Relaxed structures: Fm-3m CrN(100) on C2/c CaGa4O7(100)

3 cells of CrN(100) on 1 of CaGa4O7(100), with [01-1] along [001]; the film is strained by +1.8% and −2.5% in the plane and +0.4% along its normal. The learned potential PET-MAD placed the film on the substrate, for up to three pairs of terminations. DFT then relaxed up to 6 Å on each side of the interface, with the rest of the substrate held and the rest of the film rigid, and the same atoms of each slab alone.

The interface (6 Ca, 66 Cr, 24 Ga, 66 N and 42 O atoms), relaxed in r2SCAN+rVV10:
204
Lattice="5.6186 0 0 0 9.1174 0 0 0 53.76" pbc="T T F"
O 4.899 3.827 7.197
O 2.088 5.289 7.195
Ga 3.526 0.882 7.894
Ga 3.261 4.104 7.863
Ga 0.452 5.013 7.865
Ga 0.716 8.23 7.891
O 5.291 0.603 8.012
O 2.481 8.51 8.013
O 2.583 2.342 8.069
O 5.388 6.773 8.066
Ca 0.81 2.077 9.53
Ca 3.62 7.039 9.534
O 0.503 4.293 9.627
O 3.313 4.824 9.626
O 2.044 0.62 10.91
O 4.609 2.228 10.902
O 1.799 6.889 10.902
O 4.853 8.497 10.912
Ga 4.151 3.985 11.003
Ga 1.341 5.133 11.004
Ga 3.769 0.753 11.538
Ga 0.96 8.365 11.538
O 2.455 3.979 11.953
O 5.265 5.138 11.953
O 3.735 0.579 13.411
O 0.925 8.538 13.411
Ga 2.346 3.775 13.819
Ga 5.156 5.342 13.819
Ga 2.084 0.574 14.318
Ga 4.893 8.544 14.318
O 1.491 2.276 14.407
O 4.074 3.959 14.404
O 1.265 5.158 14.404
O 4.3 6.841 14.407
O 5.341 0.341 15.847
Ca 5.341 2.686 15.847
Ca 2.531 6.432 15.847
O 2.531 8.776 15.847
O 3.572 2.276 17.287
O 0.989 3.959 17.289
O 3.798 5.158 17.289
O 0.763 6.841 17.287
Ga 2.979 0.574 17.376
Ga 0.17 8.544 17.376
Ga 2.717 3.775 17.874
Ga 5.526 5.342 17.874
O 1.329 0.579 18.283
O 4.138 8.538 18.283
O 2.469 4.037 19.691
O 5.28 5.08 19.691
Ga 1.36 0.768 20.151
Ga 4.169 8.348 20.151
Ga 0.79 3.997 20.684
Ga 3.599 5.12 20.683
O 3.083 0.606 20.772
O 0.274 8.511 20.772
O 0.599 2.195 20.975
O 3.408 6.921 20.976
O 4.521 4.143 21.949
O 1.715 4.974 21.949
Ca 4.414 1.747 22.342
Ca 1.604 7.369 22.342
O 0.193 0.053 23.721
Ga 1.711 4.42 23.688
Ga 4.52 4.695 23.688
O 3.002 9.062 23.721
O 2.904 2.88 23.787
O 0.095 6.236 23.788
Ga 1.591 1.393 23.862
O 0.3 3.03 23.862
O 3.109 6.084 23.862
Ga 4.4 7.721 23.862
N 4.431 4.539 25.711
N 1.621 4.576 25.711
N 1.616 1.497 25.828
Cr 3.052 2.983 25.827
Cr 0.243 6.132 25.827
N 4.426 7.618 25.828
Cr 0.198 0.005 25.853
N 4.422 1.506 25.931
Cr 0.16 3.011 25.858
Cr 2.97 6.104 25.858
N 1.613 7.609 25.931
Cr 3.007 9.111 25.853
N 0.323 0.002 27.903
Cr 1.722 1.515 27.913
Cr 4.532 1.518 27.907
N 0.332 3.044 27.891
N 3.133 3.048 27.88
Cr 1.727 4.551 27.881
Cr 4.536 4.564 27.881
N 0.324 6.066 27.88
N 3.141 6.071 27.89
Cr 1.722 7.598 27.907
Cr 4.531 7.6 27.913
N 3.133 9.113 27.903
N 1.839 4.556 29.941
N 4.648 4.559 29.941
Cr 3.244 0.001 29.971
N 1.84 1.521 29.96
N 4.647 1.519 30
Cr 0.427 3.04 29.962
Cr 3.247 3.037 29.959
Cr 0.438 6.078 29.959
Cr 3.237 6.075 29.962
N 1.838 7.595 30
N 4.65 7.594 29.96
Cr 0.434 9.114 29.971
Cr 1.945 1.518 32.029
Cr 4.754 1.518 32.029
N 0.54 3.038 32.029
N 3.35 3.038 32.029
Cr 1.945 4.557 32.029
Cr 4.754 4.557 32.029
N 0.54 6.077 32.029
N 3.35 6.077 32.029
Cr 1.945 7.596 32.029
Cr 4.754 7.596 32.029
N 0.54 9.116 32.029
N 3.35 9.116 32.029
N 2.047 1.518 34.109
N 4.856 1.518 34.109
Cr 0.642 3.038 34.109
Cr 3.451 3.038 34.109
N 2.047 4.557 34.109
N 4.856 4.557 34.109
Cr 0.642 6.077 34.109
Cr 3.451 6.077 34.109
N 2.047 7.596 34.109
N 4.856 7.596 34.109
Cr 0.642 9.116 34.109
Cr 3.451 9.116 34.109
Cr 2.148 1.518 36.19
Cr 4.958 1.518 36.19
N 0.744 3.038 36.19
N 3.553 3.038 36.19
Cr 2.148 4.557 36.19
Cr 4.958 4.557 36.19
N 0.744 6.077 36.19
N 3.553 6.077 36.19
Cr 2.148 7.596 36.19
Cr 4.958 7.596 36.19
N 0.744 9.116 36.19
N 3.553 9.116 36.19
N 2.25 1.518 38.271
N 5.06 1.518 38.271
Cr 0.846 3.038 38.271
Cr 3.655 3.038 38.271
N 2.25 4.557 38.271
N 5.06 4.557 38.271
Cr 0.846 6.077 38.271
Cr 3.655 6.077 38.271
N 2.25 7.596 38.271
N 5.06 7.596 38.271
Cr 0.846 9.116 38.271
Cr 3.655 9.116 38.271
Cr 2.352 1.518 40.352
Cr 5.161 1.518 40.352
N 0.947 3.038 40.352
N 3.757 3.038 40.352
Cr 2.352 4.557 40.352
Cr 5.161 4.557 40.352
N 0.947 6.077 40.352
N 3.757 6.077 40.352
Cr 2.352 7.596 40.352
Cr 5.161 7.596 40.352
N 0.947 9.116 40.352
N 3.757 9.116 40.352
N 2.454 1.518 42.433
N 5.263 1.518 42.433
Cr 1.049 3.038 42.433
Cr 3.858 3.038 42.433
N 2.454 4.557 42.433
N 5.263 4.557 42.433
Cr 1.049 6.077 42.433
Cr 3.858 6.077 42.433
N 2.454 7.596 42.433
N 5.263 7.596 42.433
Cr 1.049 9.116 42.433
Cr 3.858 9.116 42.433
Cr 2.555 1.518 44.514
Cr 5.365 1.518 44.514
N 1.151 3.038 44.514
N 3.96 3.038 44.514
Cr 2.555 4.557 44.514
Cr 5.365 4.557 44.514
N 1.151 6.077 44.514
N 3.96 6.077 44.514
Cr 2.555 7.596 44.514
Cr 5.365 7.596 44.514
N 1.151 9.116 44.514
N 3.96 9.116 44.514
N 2.657 1.518 46.594
N 5.466 1.518 46.594
Cr 1.252 3.038 46.594
Cr 4.062 3.038 46.594
N 2.657 4.557 46.594
N 5.466 4.557 46.594
Cr 1.252 6.077 46.594
Cr 4.062 6.077 46.594
N 2.657 7.596 46.594
N 5.466 7.596 46.594
Cr 1.252 9.116 46.594
Cr 4.062 9.116 46.594

The strained slab of Fm-3m CrN(100) alone (66 Cr and 66 N atoms), relaxed in r2SCAN+rVV10:
132
Lattice="5.6186 0 0 0 9.1174 0 0 0 34.56" pbc="T T F"
N 1.602 1.521 6.937
N 4.412 1.521 6.937
N 1.602 4.56 6.937
N 4.412 4.56 6.937
N 1.602 7.599 6.937
N 4.412 7.599 6.937
Cr 0.18 0.001 6.99
Cr 2.989 0.001 6.99
Cr 0.18 3.04 6.99
Cr 2.989 3.04 6.99
Cr 0.18 6.079 6.99
Cr 2.989 6.079 6.99
N 0.318 0.001 8.962
N 3.128 0.001 8.962
Cr 1.698 1.52 8.982
Cr 4.508 1.52 8.982
N 0.318 3.04 8.962
N 3.128 3.04 8.962
Cr 1.698 4.559 8.982
Cr 4.508 4.559 8.982
N 0.318 6.079 8.962
N 3.128 6.079 8.962
Cr 1.698 7.598 8.982
Cr 4.508 7.598 8.982
Cr 0.41 -0.001 11.064
Cr 3.22 -0.001 11.064
N 1.814 1.519 11.065
N 4.623 1.519 11.065
Cr 0.41 3.038 11.064
Cr 3.22 3.038 11.064
N 1.814 4.558 11.065
N 4.623 4.558 11.065
Cr 0.41 6.077 11.064
Cr 3.22 6.077 11.064
N 1.814 7.597 11.065
N 4.623 7.597 11.065
Cr 1.919 1.517 13.118
Cr 4.728 1.517 13.118
N 0.514 3.037 13.118
N 3.324 3.037 13.118
Cr 1.919 4.556 13.118
Cr 4.728 4.556 13.118
N 0.514 6.076 13.118
N 3.324 6.076 13.118
Cr 1.919 7.596 13.118
Cr 4.728 7.596 13.118
N 0.514 9.115 13.118
N 3.324 9.115 13.118
N 2.021 1.517 15.199
N 4.83 1.517 15.199
Cr 0.616 3.037 15.199
Cr 3.425 3.037 15.199
N 2.021 4.556 15.199
N 4.83 4.556 15.199
Cr 0.616 6.076 15.199
Cr 3.425 6.076 15.199
N 2.021 7.596 15.199
N 4.83 7.596 15.199
Cr 0.616 9.115 15.199
Cr 3.425 9.115 15.199
Cr 2.123 1.517 17.28
Cr 4.932 1.517 17.28
N 0.718 3.037 17.28
N 3.527 3.037 17.28
Cr 2.123 4.556 17.28
Cr 4.932 4.556 17.28
N 0.718 6.076 17.28
N 3.527 6.076 17.28
Cr 2.123 7.596 17.28
Cr 4.932 7.596 17.28
N 0.718 9.115 17.28
N 3.527 9.115 17.28
N 2.224 1.517 19.361
N 5.034 1.517 19.361
Cr 0.82 3.037 19.361
Cr 3.629 3.037 19.361
N 2.224 4.556 19.361
N 5.034 4.556 19.361
Cr 0.82 6.076 19.361
Cr 3.629 6.076 19.361
N 2.224 7.596 19.361
N 5.034 7.596 19.361
Cr 0.82 9.115 19.361
Cr 3.629 9.115 19.361
Cr 2.326 1.517 21.442
Cr 5.135 1.517 21.442
N 0.921 3.037 21.442
N 3.731 3.037 21.442
Cr 2.326 4.556 21.442
Cr 5.135 4.556 21.442
N 0.921 6.076 21.442
N 3.731 6.076 21.442
Cr 2.326 7.596 21.442
Cr 5.135 7.596 21.442
N 0.921 9.115 21.442
N 3.731 9.115 21.442
N 2.428 1.517 23.523
N 5.237 1.517 23.523
Cr 1.023 3.037 23.523
Cr 3.832 3.037 23.523
N 2.428 4.556 23.523
N 5.237 4.556 23.523
Cr 1.023 6.076 23.523
Cr 3.832 6.076 23.523
N 2.428 7.596 23.523
N 5.237 7.596 23.523
Cr 1.023 9.115 23.523
Cr 3.832 9.115 23.523
Cr 2.529 1.517 25.603
Cr 5.339 1.517 25.603
N 1.125 3.037 25.603
N 3.934 3.037 25.603
Cr 2.529 4.556 25.603
Cr 5.339 4.556 25.603
N 1.125 6.076 25.603
N 3.934 6.076 25.603
Cr 2.529 7.596 25.603
Cr 5.339 7.596 25.603
N 1.125 9.115 25.603
N 3.934 9.115 25.603
N 2.631 1.517 27.684
N 5.441 1.517 27.684
Cr 1.226 3.037 27.684
Cr 4.036 3.037 27.684
N 2.631 4.556 27.684
N 5.441 4.556 27.684
Cr 1.226 6.076 27.684
Cr 4.036 6.076 27.684
N 2.631 7.596 27.684
N 5.441 7.596 27.684
Cr 1.226 9.115 27.684
Cr 4.036 9.115 27.684

The interface (6 Ca, 66 Cr, 24 Ga, 66 N and 42 O atoms), relaxed in r2SCAN+rVV10:
204
Lattice="5.6186 0 0 0 9.1174 0 0 0 53.76" pbc="T T F"
O 0.359 2.425 6.768
O 3.305 3.755 6.997
O 3.194 6.719 7.001
O 0.503 5.357 7.069
Ga 5.423 0.906 7.303
Ga 5.05 3.954 7.279
Ga 2.259 5.162 7.312
O 3.706 0.561 7.843
Ga 2.644 8.156 7.757
O 0.818 8.608 7.824
O 4.979 3.868 9.293
O 2.172 5.159 9.303
Ga 3.534 0.886 9.702
Ga 0.611 8.246 9.677
O 2.492 8.408 9.875
Ga 3.33 4.003 10.125
Ga 0.511 5.066 10.097
O 5.244 0.56 10.274
O 5.484 6.773 10.341
O 2.678 2.291 10.364
Ca 0.849 1.873 11.704
O 0.849 4.217 11.704
O 3.658 4.9 11.704
Ca 3.658 7.244 11.704
O 2.116 0.599 13.146
O 4.699 2.282 13.144
O 1.89 6.835 13.144
O 4.925 8.518 13.146
Ga 4.106 3.985 13.233
Ga 1.296 5.132 13.233
Ga 3.844 0.783 13.731
Ga 1.034 8.334 13.731
O 2.455 3.979 14.139
O 5.265 5.138 14.139
O 3.735 0.579 15.598
O 0.925 8.538 15.598
Ga 2.346 3.775 16.006
Ga 5.156 5.342 16.006
Ga 2.084 0.574 16.504
Ga 4.893 8.544 16.504
O 1.491 2.276 16.593
O 4.074 3.959 16.591
O 1.265 5.158 16.591
O 4.3 6.841 16.593
O 5.341 0.341 18.033
Ca 5.341 2.686 18.033
Ca 2.531 6.432 18.033
O 2.531 8.776 18.033
O 3.544 2.259 19.414
O 0.734 6.858 19.414
O 1.02 3.959 19.473
O 3.829 5.158 19.473
Ga 2.926 0.58 19.559
Ga 0.117 8.538 19.559
Ga 2.752 3.771 20.045
Ga 5.561 5.346 20.045
O 1.298 0.512 20.503
O 4.107 8.605 20.503
O 2.771 3.844 21.905
O 5.58 5.273 21.905
Ga 1.097 0.704 22.358
Ga 3.906 8.414 22.358
O 0.254 2.241 22.834
O 3.063 6.877 22.835
Ga 0.942 3.917 22.911
Ga 3.751 5.201 22.912
O 2.826 0.659 22.957
O 0.016 8.459 22.957
Ca 3.773 2.53 23.778
Ca 0.964 6.588 23.778
O 5.043 4.55 24.134
O 2.234 4.568 24.134
Cr 2.289 4.557 26.139
Cr 5.098 4.561 26.139
N 3.7 2.979 26.206
N 0.891 6.138 26.206
N 3.709 0.017 26.264
Cr 2.265 1.48 26.347
N 0.891 3.009 26.254
N 3.7 6.108 26.254
Cr 5.074 7.637 26.347
N 0.899 9.101 26.264
Cr 5.184 1.488 26.363
Cr 2.374 7.63 26.363
Cr 3.61 0.008 28.336
N 2.178 1.52 28.297
N 4.983 1.522 28.298
Cr 0.791 3.061 28.283
Cr 3.594 3.05 28.259
N 2.186 4.562 28.267
N 4.996 4.556 28.267
Cr 0.785 6.067 28.259
Cr 3.6 6.056 28.283
N 2.174 7.595 28.298
N 4.988 7.598 28.297
Cr 0.801 9.11 28.336
Cr 2.078 4.558 30.347
Cr 4.887 4.56 30.347
N 0.683 0 30.379
N 3.492 0 30.379
Cr 2.092 1.529 30.384
Cr 4.901 1.528 30.384
N 0.682 3.041 30.38
N 3.491 3.041 30.368
N 0.682 6.077 30.368
N 3.491 6.077 30.38
Cr 2.092 7.589 30.384
Cr 4.901 7.589 30.384
Cr 0.575 0 32.43
Cr 3.385 0 32.43
N 1.98 1.52 32.43
N 4.789 1.52 32.43
Cr 0.575 3.039 32.43
Cr 3.385 3.039 32.43
N 1.98 4.559 32.43
N 4.789 4.559 32.43
Cr 0.575 6.078 32.43
Cr 3.385 6.078 32.43
N 1.98 7.598 32.43
N 4.789 7.598 32.43
N 0.474 0 34.511
N 3.283 0 34.511
Cr 1.878 1.52 34.511
Cr 4.688 1.52 34.511
N 0.474 3.039 34.511
N 3.283 3.039 34.511
Cr 1.878 4.559 34.511
Cr 4.688 4.559 34.511
N 0.474 6.078 34.511
N 3.283 6.078 34.511
Cr 1.878 7.598 34.511
Cr 4.688 7.598 34.511
Cr 0.372 0 36.592
Cr 3.181 0 36.592
N 1.776 1.52 36.592
N 4.586 1.52 36.592
Cr 0.372 3.039 36.592
Cr 3.181 3.039 36.592
N 1.776 4.559 36.592
N 4.586 4.559 36.592
Cr 0.372 6.078 36.592
Cr 3.181 6.078 36.592
N 1.776 7.598 36.592
N 4.586 7.598 36.592
N 0.27 0 38.673
N 3.079 0 38.673
Cr 1.675 1.52 38.673
Cr 4.484 1.52 38.673
N 0.27 3.039 38.673
N 3.079 3.039 38.673
Cr 1.675 4.559 38.673
Cr 4.484 4.559 38.673
N 0.27 6.078 38.673
N 3.079 6.078 38.673
Cr 1.675 7.598 38.673
Cr 4.484 7.598 38.673
Cr 0.168 0 40.754
Cr 2.978 0 40.754
N 1.573 1.52 40.754
N 4.382 1.52 40.754
Cr 0.168 3.039 40.754
Cr 2.978 3.039 40.754
N 1.573 4.559 40.754
N 4.382 4.559 40.754
Cr 0.168 6.078 40.754
Cr 2.978 6.078 40.754
N 1.573 7.598 40.754
N 4.382 7.598 40.754
N 0.067 0 42.834
N 2.876 0 42.834
Cr 1.471 1.52 42.834
Cr 4.281 1.52 42.834
N 0.067 3.039 42.834
N 2.876 3.039 42.834
Cr 1.471 4.559 42.834
Cr 4.281 4.559 42.834
N 0.067 6.078 42.834
N 2.876 6.078 42.834
Cr 1.471 7.598 42.834
Cr 4.281 7.598 42.834
Cr 2.774 0 44.915
Cr 5.584 0 44.915
N 1.37 1.52 44.915
N 4.179 1.52 44.915
Cr 2.774 3.039 44.915
Cr 5.584 3.039 44.915
N 1.37 4.559 44.915
N 4.179 4.559 44.915
Cr 2.774 6.078 44.915
Cr 5.584 6.078 44.915
N 1.37 7.598 44.915
N 4.179 7.598 44.915
N 2.672 0 46.996
N 5.482 0 46.996
Cr 1.268 1.52 46.996
Cr 4.077 1.52 46.996
N 2.672 3.039 46.996
N 5.482 3.039 46.996
Cr 1.268 4.559 46.996
Cr 4.077 4.559 46.996
N 2.672 6.078 46.996
N 5.482 6.078 46.996
Cr 1.268 7.598 46.996
Cr 4.077 7.598 46.996
